Relaxed structures from a DFT study of the aqueous half-reaction [Au(C2O4)(OH)(H2O)] + 2 e⁻ ⇌ [Au(C2O4)(OH)]²⁻ + H2O; ligand, in any protonation state: oxalate

They can include metastable forms and fragments. Learned potentials proposed many of the starting structures.

A dissolved species (1 Au, 2 C, 3 H and 6 O atoms, singlet), relaxed in B3LYP-D4 in a continuum of water:
12
pbc="F F F"
Au -0.556 0.24 -0.338
O 0.186 -0.426 1.426
C 1.482 -0.581 1.402
O 2.143 -0.967 2.346
C 2.158 -0.233 0.045
O 3.354 -0.328 -0.121
O 1.34 0.171 -0.907
O -1.246 0.891 -2.06
O -2.5 0.354 0.331
H -0.49 0.947 -2.67
H -3.144 0.301 -0.403
H -2.726 -0.368 0.95

A dissolved species (1 Au, 2 C, 5 H and 7 O atoms, singlet), relaxed in B3LYP-D4 in a continuum of water:
15
pbc="F F F"
Au 0.086 -1.455 -0.562
O 0.591 0.074 0.719
C 0.183 1.278 0.616
O -0.548 1.772 -0.25
C 0.7 2.213 1.747
O 1.421 1.839 2.64
O 0.273 3.458 1.638
O 1.044 -2.597 0.702
O -0.323 -2.947 -1.765
O -0.892 -0.205 -1.898
H -0.651 -3.68 -1.216
H 1.161 -3.465 0.279
H -0.948 0.681 -1.427
H -1.801 -0.512 -2.069
H -0.298 3.546 0.846

A dissolved species (1 Au, 2 C, 3 H and 6 O atoms, singlet), relaxed in B3LYP-D4 in a continuum of water:
12
pbc="F F F"
Au 0.102 0.346 0.587
O -0.174 1.015 -1.258
C -0.194 0.057 -2.165
O -0.362 0.28 -3.344
C 0.016 -1.384 -1.617
O 0.023 -2.341 -2.367
O 0.176 -1.462 -0.325
O 0.031 2.113 1.448
O 0.436 -0.424 2.466
H -0.172 2.765 0.756
H 0.252 0.23 3.17
H -0.135 -1.196 2.65

A dissolved species (1 Au, 2 C, 5 H and 7 O atoms, singlet), relaxed in B3LYP-D4 in a continuum of water:
15
pbc="F F F"
Au 0.062 -1.558 -0.258
O 0.698 0.163 0.67
C 0.222 1.326 0.452
O -0.668 1.658 -0.339
C 0.875 2.442 1.316
O 1.757 2.235 2.114
O 0.37 3.643 1.094
O 1.393 -2.461 0.851
O -0.483 -3.299 -0.981
O -1.305 -0.587 -1.478
H -0.459 -3.207 -1.95
H 1.35 -3.398 0.592
H -1.271 0.372 -1.179
H -2.211 -0.913 -1.318
H -0.333 3.586 0.413

A dissolved species with 12 outer waters (1 Au, 2 C, 27 H and 18 O atoms, singlet), relaxed in B3LYP-D4 in a continuum of water:
48
pbc="F F F"
Au -0.778 1.619 -0.648
O -0.162 1.174 1.233
C 1.033 1.606 1.486
O 1.609 1.446 2.553
C 1.723 2.374 0.325
O 2.88 2.74 0.407
O 0.973 2.587 -0.723
O -1.339 2.126 -2.465
O -2.517 0.612 -0.504
H -0.564 2.564 -2.907
H -2.535 -0.16 -1.18
H -2.608 0.146 0.433
O 1.57 -1.534 0.062
H 0.912 -1.613 0.791
H 2.32 -0.999 0.4
O 2.566 1.194 -3.134
H 1.976 0.44 -2.875
H 2.936 1.517 -2.298
O 0.796 3.167 -3.83
H 0.634 3.107 -4.783
H 1.469 2.464 -3.636
O -2.617 -1.359 -2.168
H -2.309 -0.942 -3.018
H -1.944 -2.02 -1.945
O 0.119 -0.239 4.166
H 0.726 0.388 3.708
H 0.552 -0.476 5
O -0.375 -1.915 2.007
H -0.432 -2.871 2.239
H -0.144 -1.443 2.84
O 3.901 -0.135 0.81
H 4.596 -0.388 0.184
H 3.845 0.833 0.738
O 0.941 -0.898 -2.48
H 0.006 -0.655 -2.554
H 1.089 -1.109 -1.521
O -1.833 0.156 -4.24
H -0.995 -0.067 -4.674
H -1.611 0.889 -3.603
O -2.765 -0.627 1.672
H -2.73 -0.032 2.463
H -1.94 -1.171 1.75
O -2.376 0.925 3.899
H -1.503 0.527 4.128
H -2.952 0.727 4.652
O -0.533 -4.609 2.622
H -0.159 -5.158 1.914
H -1.451 -4.912 2.703

A dissolved species with 12 outer waters (1 Au, 2 C, 29 H and 19 O atoms, singlet), relaxed in B3LYP-D4 in a continuum of water:
51
pbc="F F F"
Au -0.889 -0.796 -2.091
O 0.19 0.875 -1.578
C -0.342 1.993 -1.252
O -1.503 2.36 -1.442
C 0.655 2.963 -0.56
O 1.864 2.812 -0.666
O 0.147 3.948 0.12
O 0.747 -1.837 -1.737
O -1.88 -2.41 -2.599
O -2.655 0.208 -2.394
H -1.406 -3.176 -2.216
H 1.473 -1.485 -2.318
H -2.441 1.145 -2.125
H -3.319 -0.138 -1.681
H -0.87 3.968 0.235
O -4.175 -0.608 -0.515
H -4.595 -1.459 -0.713
H -3.513 -0.796 0.212
O 3.519 0.511 -0.746
H 2.991 -0.048 -0.13
H 2.983 1.325 -0.817
O -1.08 -3.506 1.355
H -1.639 -4.2 1.736
H -0.79 -3.849 0.472
O -0.346 0.837 1.409
H 0.404 0.25 1.149
H 0.008 1.394 2.138
O 2.835 -0.742 -3.078
H 3.533 -1.361 -3.339
H 3.181 -0.282 -2.269
O 1.274 -2.86 2.616
H 0.423 -3.181 2.231
H 1.866 -3.627 2.594
O 0.85 2.452 3.339
H 1.652 2.765 2.852
H 0.338 3.255 3.517
O 3.092 3.17 1.882
H 3.389 4.079 2.041
H 2.773 3.168 0.957
O -2.373 -1.018 1.412
H -1.906 -1.882 1.355
H -1.662 -0.331 1.457
O 1.66 -0.932 0.683
H 1.627 -1.641 1.368
H 1.299 -1.335 -0.145
O -0.197 -4.236 -1.111
H 0.375 -3.47 -1.37
H 0.304 -5.041 -1.31
O -2.373 4.119 0.627
H -2.801 3.621 -0.09
H -2.7 5.029 0.536

A dissolved species (1 Au, 2 C, 1 H and 5 O atoms, charge -2, singlet), relaxed in B3LYP-D4 in a continuum of water:
9
pbc="F F F"
Au -1.398 1.298 0.308
O 1.47 -2.819 0.18
C 1.529 -1.81 -0.567
O 2.045 -1.736 -1.711
C 0.918 -0.508 -0.01
O -0.33 -0.353 -0.298
O 1.62 0.274 0.645
O -2.472 2.9 0.879
H -3.38 2.755 0.574

A dissolved species (1 Au, 2 C, 1 H and 5 O atoms, charge -2, singlet), relaxed in B3LYP-D4 in a continuum of water:
9
pbc="F F F"
Au -0.941 -1.375 -0.115
O -0.582 -0.003 1.372
C 0.158 1.051 1.256
O 0.343 1.839 2.195
C 0.834 1.334 -0.101
O 0.191 2.057 -0.903
O 1.98 0.845 -0.265
O -1.404 -2.762 -1.49
H -0.58 -2.987 -1.949

A dissolved species (1 Au, 2 C, 1 H and 5 O atoms, charge -2, singlet), relaxed in B3LYP-D4 in a continuum of water:
9
pbc="F F F"
Au -0.233 0.913 1.255
O -0.754 -2.005 -0.942
C -0.156 -0.983 -1.366
O -0.557 -0.173 -2.24
C 1.243 -0.718 -0.778
O 1.341 0.022 0.279
O 2.234 -1.22 -1.33
O -1.755 1.789 2.228
H -1.363 2.375 2.893

A dissolved species with 12 outer waters (1 Au, 2 C, 25 H and 17 O atoms, charge -2, singlet), relaxed in B3LYP-D4 in a continuum of water:
45
pbc="F F F"
Au -1.734 0.472 0.624
O 1.802 -3.028 1.517
C 1.642 -2.197 0.586
O 2.113 -2.264 -0.578
C 0.794 -0.949 0.879
O -0.471 -1.143 0.772
O 1.36 0.121 1.147
O -2.903 2.086 0.315
H -3.803 1.783 0.067
O -1.303 2.732 -1.85
H -1.315 1.895 -2.367
H -1.942 2.572 -1.11
O 1.489 -0.207 -2.393
H 1.698 -0.931 -1.759
H 1.513 0.617 -1.859
O 0.405 -2.612 3.865
H 0.908 -2.765 3.03
H -0.317 -2.022 3.601
O -3.511 3.472 2.473
H -3.291 4.4 2.299
H -3.215 2.97 1.651
O 1.207 2.138 -0.823
H 0.291 2.38 -1.113
H 1.1 1.566 -0.034
O 3.367 -5.267 1.393
H 2.818 -4.445 1.464
H 4.153 -5.09 1.931
O 3.644 -4.443 -1.273
H 3.095 -3.645 -1.078
H 3.676 -4.891 -0.398
O -6.158 2.866 2.156
H -6.664 3.675 1.986
H -5.229 3.172 2.321
O 6.167 -3.666 -2.008
H 5.252 -3.947 -1.755
H 6.223 -3.839 -2.959
O -5.625 1.387 -0.116
H -5.999 1.837 -0.888
H -5.907 1.933 0.659
O -1.12 0.246 -3.147
H -0.192 -0.007 -2.909
H -1.134 0.263 -4.116
O 2.718 4.361 -0.237
H 2.152 3.573 -0.424
H 2.245 4.842 0.458
